Relaxed crystal structures

FeCO3 (C2/c), relaxed in r2SCAN+U+rVV10:
{"group": "C2/c", "cell": {"a": 8.043, "b": 4.736, "c": 5.751, "beta": 118.05}, "sites": [["Fe", "4c", 0.25, 0.25, 0], ["C", "4e", 0, 0.2482, 0.25], ["O", "4e", 0, 0.9764, 0.25], ["O", "8f", 0.1379, 0.3836, 0.2486]]}

CsFeO2 (Cc), relaxed in r2SCAN+U+rVV10:
{"group": "Cc", "cell": {"a": 10.21, "b": 5.904, "c": 11.759, "beta": 124.76}, "sites": [["Fe", "4a", 0.126, 0.0052, 0.063], ["Fe", "4a", 0.8757, 0.5009, 0.9392], ["Cs", "4a", 0.8776, -0.0171, 0.1897], ["Cs", "4a", 0.1279, 0.4835, 0.314], ["O", "4a", 0.0326, 0.2856, 0.9844], ["O", "4a", 0.9658, 0.7881, 0.9777], ["O", "4a", 0.2118, 0.0143, 0.2514], ["O", "4a", 0.7887, 0.4437, 0.0396]]}
